Relaxed structures: P63/mmc Pt2B(10-10) on F-43m ZnSe(110)

4 cells of Pt2B(10-10) on 5 of ZnSe(110), with [1-210] along [001]; the film is strained by −3.4% and −3.5% in the plane and +5.8% along its normal. The learned potential PET-MAD placed the film on the substrate, for up to three pairs of terminations. DFT then relaxed up to 6 Å on each side of the interface, with the rest of the substrate held and the rest of the film rigid, and the same atoms of each slab alone.

The interface (40 B, 80 Pt, 50 Se and 50 Zn atoms), relaxed in r2SCAN+rVV10:
220
Lattice="0 5.6447 0 -19.9571 0 0 0 0 44.8" pbc="T T F"
Se -15.969 4.357 6.542
Se -11.977 4.357 6.542
Se -7.986 4.357 6.542
Se -3.995 4.357 6.542
Se -0.003 4.357 6.542
Zn -17.966 3.236 7.174
Zn -13.975 3.236 7.174
Zn -9.983 3.236 7.174
Zn -5.992 3.236 7.174
Zn -2 3.236 7.174
Zn -15.965 5.633 8.611
Zn -11.973 5.633 8.611
Zn -7.982 5.633 8.611
Zn -3.991 5.633 8.611
Zn 0.001 5.633 8.611
Se -17.962 1.408 8.712
Se -13.971 1.408 8.712
Se -9.979 1.408 8.712
Se -5.988 1.408 8.712
Se -1.996 1.408 8.712
Zn -17.96 2.833 10.71
Zn -13.969 2.833 10.71
Zn -9.977 2.833 10.71
Zn -5.986 2.833 10.71
Zn -1.994 2.833 10.71
Se -15.965 4.252 10.667
Se -11.974 4.252 10.667
Se -7.982 4.252 10.667
Se -3.991 4.252 10.667
Se 0 4.252 10.667
Zn -15.966 0 12.68
Zn -11.974 0 12.68
Zn -7.983 0 12.68
Zn -3.991 0 12.68
Zn 0 0 12.68
Se -17.961 1.411 12.68
Se -13.97 1.411 12.68
Se -9.979 1.411 12.68
Se -5.987 1.411 12.68
Se -1.996 1.411 12.68
Zn -17.961 2.822 14.676
Zn -13.97 2.822 14.676
Zn -9.979 2.822 14.676
Zn -5.987 2.822 14.676
Zn -1.996 2.822 14.676
Se -15.966 4.234 14.676
Se -11.974 4.234 14.676
Se -7.983 4.234 14.676
Se -3.991 4.234 14.676
Se 0 4.234 14.676
Zn -15.966 0 16.672
Zn -11.974 0 16.672
Zn -7.983 0 16.672
Zn -3.991 0 16.672
Zn 0 0 16.672
Se -17.961 1.411 16.672
Se -13.97 1.411 16.672
Se -9.979 1.411 16.672
Se -5.987 1.411 16.672
Se -1.996 1.411 16.672
Zn -17.961 2.822 18.667
Zn -13.97 2.822 18.667
Zn -9.979 2.822 18.667
Zn -5.987 2.822 18.667
Zn -1.996 2.822 18.667
Se -15.966 4.234 18.667
Se -11.974 4.234 18.667
Se -7.983 4.234 18.667
Se -3.991 4.234 18.667
Se 0 4.234 18.667
Se -17.97 1.369 20.619
Se -13.967 1.368 20.618
Zn -7.998 0.032 20.658
Zn -3.982 0.032 20.659
Se -9.989 1.436 20.674
Se -5.99 1.447 20.694
Se -1.99 1.436 20.674
Zn -15.969 5.635 20.656
Zn -11.957 5.636 20.674
Zn -0.023 5.635 20.676
Zn -13.963 2.821 22.549
Zn -17.98 2.822 22.55
Zn -5.992 3.052 22.577
Se -15.971 4.159 22.587
Zn -10.048 2.841 22.688
Zn -1.937 2.841 22.688
Se -19.92 4.233 22.678
Se -12.022 4.232 22.674
Se -8.061 4.296 22.683
Se -3.924 4.297 22.684
Se -10.217 1.249 24.544
Se -1.778 1.25 24.546
Se -17.906 1.333 24.487
Se -14.043 1.334 24.485
Se -5.998 1.588 24.497
Zn -15.976 5.428 24.644
Zn -8.011 0.042 24.697
Zn -3.982 0.046 24.698
Zn -19.624 5.274 24.919
Zn -12.329 5.273 24.912
B -10.713 1.88 26.437
B -1.291 1.881 26.441
Pt -19.778 3.362 26.638
Pt -12.189 3.357 26.623
Pt -7.418 1.87 26.712
Pt -4.599 1.874 26.711
Pt -17.406 2.079 26.823
Pt -14.564 2.078 26.819
Pt -17.366 4.833 26.773
Pt -14.6 4.833 26.774
Pt -7.444 4.699 26.908
Pt -4.573 4.703 26.906
B -10.983 4.833 27.117
B -1.037 4.834 27.116
B -6.009 3.268 27.545
B -6.009 0.473 27.598
B -15.984 0.606 27.625
Pt -19.66 0.674 27.585
Pt -12.313 0.675 27.586
B -15.984 3.469 27.64
Pt -9.629 0.586 27.749
Pt -2.388 0.587 27.747
Pt -9.709 3.328 27.745
Pt -2.308 3.328 27.741
Pt -7.365 3.283 29.311
Pt -4.654 3.283 29.309
Pt -7.35 0.493 29.359
Pt -4.67 0.492 29.358
Pt -17.35 0.564 29.358
Pt -14.627 0.562 29.36
B -11.02 0.552 29.39
B -0.998 0.552 29.39
Pt -17.377 3.369 29.377
Pt -14.601 3.365 29.379
B -10.939 3.376 29.484
B -1.08 3.377 29.483
B -6.009 1.907 30.324
Pt -19.638 1.982 30.261
B -15.989 1.962 30.303
Pt -12.34 1.984 30.258
B -6.009 4.7 30.306
Pt -19.647 4.779 30.276
B -15.988 4.799 30.302
Pt -12.331 4.78 30.272
Pt -9.636 1.941 30.408
Pt -2.385 1.945 30.403
Pt -9.63 4.784 30.402
Pt -2.391 4.788 30.398
Pt -17.338 1.947 32.008
Pt -14.638 1.917 32.01
B -11.001 1.934 32.049
Pt -7.36 1.947 32.008
Pt -4.66 1.917 32.01
B -1.022 1.934 32.049
Pt -14.638 4.739 32.01
Pt -4.66 4.739 32.01
Pt -17.338 4.769 32.008
B -11.001 4.756 32.049
Pt -7.36 4.769 32.008
B -1.022 4.756 32.049
Pt -19.627 0.502 33.027
B -15.989 0.527 32.985
Pt -12.349 0.535 33.022
Pt -9.649 0.502 33.027
B -6.011 0.527 32.985
Pt -2.37 0.535 33.022
Pt -19.627 3.325 33.027
B -15.989 3.349 32.985
Pt -9.649 3.325 33.027
B -6.011 3.349 32.985
Pt -12.349 3.357 33.022
Pt -2.37 3.357 33.022
Pt -17.332 0.519 34.691
Pt -14.643 0.515 34.693
B -11.001 0.518 34.729
Pt -7.353 0.519 34.691
Pt -4.664 0.515 34.693
B -1.023 0.518 34.729
Pt -17.332 3.341 34.691
Pt -14.643 3.338 34.693
B -11.001 3.34 34.729
Pt -7.353 3.341 34.691
Pt -4.664 3.338 34.693
B -1.023 3.34 34.729
Pt -19.627 1.927 35.662
B -15.987 1.93 35.665
Pt -12.349 1.932 35.665
Pt -9.649 1.927 35.662
B -6.009 1.93 35.665
Pt -2.371 1.932 35.665
Pt -19.627 4.749 35.662
Pt -9.649 4.749 35.662
B -15.987 4.753 35.665
Pt -12.349 4.755 35.665
B -6.009 4.753 35.665
Pt -2.371 4.755 35.665
Pt -17.372 1.928 37.46
Pt -14.61 1.927 37.468
B -11.002 1.93 37.507
Pt -7.393 1.928 37.46
Pt -4.631 1.927 37.468
B -1.024 1.93 37.507
Pt -17.372 4.75 37.46
Pt -14.61 4.75 37.468
Pt -7.393 4.75 37.46
Pt -4.631 4.75 37.468
B -11.002 4.753 37.507
B -1.024 4.753 37.507
B -15.992 0.516 37.955
B -6.013 0.516 37.955
B -15.992 3.338 37.955
B -6.013 3.338 37.955
Pt -19.602 0.517 38.236
Pt -12.379 0.521 38.239
Pt -9.623 0.517 38.236
Pt -2.4 0.521 38.239
Pt -19.602 3.339 38.236
Pt -12.379 3.343 38.239
Pt -9.623 3.339 38.236
Pt -2.4 3.343 38.239

The strained slab of P63/mmc Pt2B(10-10) alone (40 B and 80 Pt atoms), relaxed in r2SCAN+rVV10:
120
Lattice="0 5.6447 0 -19.9571 0 0 0 0 25.6" pbc="T T F"
Pt -4.529 1.945 7.038
Pt -4.529 4.767 7.038
Pt -14.513 1.945 7.052
Pt -14.513 4.768 7.052
Pt -17.296 1.946 7.334
Pt -7.312 1.946 7.341
Pt -17.296 4.768 7.334
Pt -7.312 4.768 7.341
B -10.949 1.945 7.437
B -0.974 1.945 7.438
B -10.949 4.767 7.436
B -0.974 4.767 7.437
B -15.83 0.534 7.875
B -5.84 0.534 7.866
B -15.829 3.356 7.875
B -5.839 3.356 7.866
Pt -19.576 0.533 8.023
Pt -12.328 0.533 7.951
Pt -9.595 0.533 8.024
Pt -2.352 0.533 7.954
Pt -19.576 3.356 8.022
Pt -12.328 3.356 7.952
Pt -9.595 3.356 8.023
Pt -2.352 3.356 7.955
Pt -14.643 0.535 9.682
Pt -4.667 0.535 9.676
Pt -14.644 3.357 9.681
Pt -4.667 3.357 9.676
Pt -17.347 0.537 9.84
B -11.009 0.534 9.809
Pt -7.37 0.538 9.845
B -1.03 0.534 9.81
Pt -17.348 3.36 9.84
B -11.009 3.357 9.809
Pt -7.37 3.36 9.846
B -1.03 3.357 9.81
B -15.943 1.947 10.71
Pt -12.364 1.947 10.74
B -5.963 1.947 10.71
Pt -2.386 1.947 10.741
B -15.943 4.769 10.71
Pt -12.364 4.77 10.74
B -5.963 4.769 10.71
Pt -2.386 4.769 10.741
Pt -19.652 1.945 10.756
Pt -9.674 1.945 10.756
Pt -19.652 4.767 10.756
Pt -9.674 4.767 10.756
Pt -14.643 1.933 12.419
Pt -4.664 1.933 12.419
Pt -17.343 1.963 12.417
Pt -7.364 1.963 12.417
Pt -17.343 4.785 12.417
Pt -14.643 4.755 12.419
Pt -7.364 4.785 12.417
Pt -4.664 4.755 12.419
B -11.006 1.95 12.458
B -1.027 1.95 12.458
B -11.006 4.772 12.458
B -1.027 4.772 12.458
Pt -19.632 0.518 13.436
B -15.994 0.542 13.394
Pt -9.653 0.518 13.436
B -6.015 0.542 13.394
Pt -12.353 0.551 13.431
Pt -2.375 0.551 13.431
Pt -19.632 3.34 13.436
Pt -9.653 3.34 13.436
B -15.994 3.365 13.394
Pt -12.353 3.373 13.431
B -6.015 3.365 13.394
Pt -2.375 3.373 13.431
Pt -17.336 0.535 15.1
Pt -14.647 0.531 15.102
B -11.006 0.533 15.138
Pt -7.358 0.535 15.1
Pt -4.669 0.531 15.102
B -1.027 0.533 15.138
Pt -17.336 3.357 15.1
Pt -14.647 3.353 15.102
B -11.006 3.356 15.138
Pt -7.358 3.357 15.1
Pt -4.669 3.353 15.102
B -1.027 3.356 15.138
Pt -19.632 1.943 16.071
B -15.992 1.946 16.074
Pt -12.354 1.948 16.074
Pt -9.653 1.943 16.071
B -6.013 1.946 16.074
Pt -2.375 1.948 16.074
Pt -19.632 4.765 16.071
B -15.992 4.768 16.074
Pt -12.354 4.77 16.074
Pt -9.653 4.765 16.071
B -6.013 4.768 16.074
Pt -2.375 4.77 16.074
Pt -17.376 1.943 17.869
Pt -14.614 1.943 17.877
B -11.007 1.946 17.916
Pt -7.398 1.943 17.869
Pt -4.636 1.943 17.877
B -1.028 1.946 17.916
Pt -17.376 4.766 17.869
Pt -14.614 4.765 17.877
B -11.007 4.768 17.916
Pt -7.398 4.766 17.869
Pt -4.636 4.765 17.877
B -1.028 4.768 17.916
B -15.997 0.532 18.364
B -6.018 0.532 18.364
B -15.997 3.354 18.364
B -6.018 3.354 18.364
Pt -19.606 0.532 18.645
Pt -12.383 0.537 18.648
Pt -9.628 0.532 18.645
Pt -2.405 0.537 18.648
Pt -19.606 3.355 18.645
Pt -12.383 3.359 18.648
Pt -9.628 3.355 18.645
Pt -2.405 3.359 18.648
